Relaxed structures: I-42d CaGeN2(001) on Fm-3m BaO(100)

1 cell of CaGeN2(001) on 2 of BaO(100), with [010] along [001]; the film is strained by +1.5% and +1.5% in the plane and −2.2% along its normal. The learned potential PET-MAD placed the film on the substrate, for up to three pairs of terminations. DFT then relaxed up to 6 Å on each side of the interface, with the rest of the substrate held and the rest of the film rigid, and the same atoms of each slab alone.

The strained slab of I-42d CaGeN2(001) alone (11 Ca, 11 Ge and 22 N atoms), relaxed in r2SCAN+rVV10:
44
Lattice="3.9007 3.9007 0 -3.9007 3.9007 0 0 0 32" pbc="T T F"
N 2.659 4.043 6.852
Ca 1.815 2.07 7.238
Ge 1.986 5.522 7.464
N -0.453 2.467 8.23
N 0.295 5.691 8.195
Ca 3.754 3.957 9.089
Ge -0.134 4.084 9.075
N -1.793 4.457 9.849
N 1.441 3.795 10.049
Ca -2.059 2.132 10.808
Ge 1.802 2.134 10.813
N -0.435 6.337 11.645
N 0.195 1.798 11.704
Ge -0.113 0.158 12.539
Ca -0.114 4.059 12.539
N -2.38 3.745 13.406
N 2.154 4.373 13.406
Ge -2.064 2.108 14.268
Ca 1.837 2.109 14.268
N -0.427 2.424 15.132
N 0.2 5.694 15.132
Ca -0.114 0.159 15.996
Ge -0.113 4.059 15.996
N 1.521 3.745 16.863
N -1.747 4.373 16.863
Ca -2.063 2.109 17.725
Ge 1.836 2.108 17.725
N 0.2 1.793 18.589
N -0.427 6.324 18.589
Ge -0.113 0.158 19.453
Ca -0.114 4.059 19.453
N 2.146 4.372 20.284
N -2.393 3.74 20.353
Ca 1.822 2.122 21.181
Ge 1.817 5.976 21.178
N 0.159 5.616 21.962
N -0.504 2.38 22.139
Ca -0.002 0.138 22.91
Ge -0.13 4.031 22.917
N 1.486 3.704 23.76
N -1.722 4.459 23.823
Ge -1.555 6.154 24.532
Ca -2.031 2.082 24.765
N -0.098 6.852 25.168
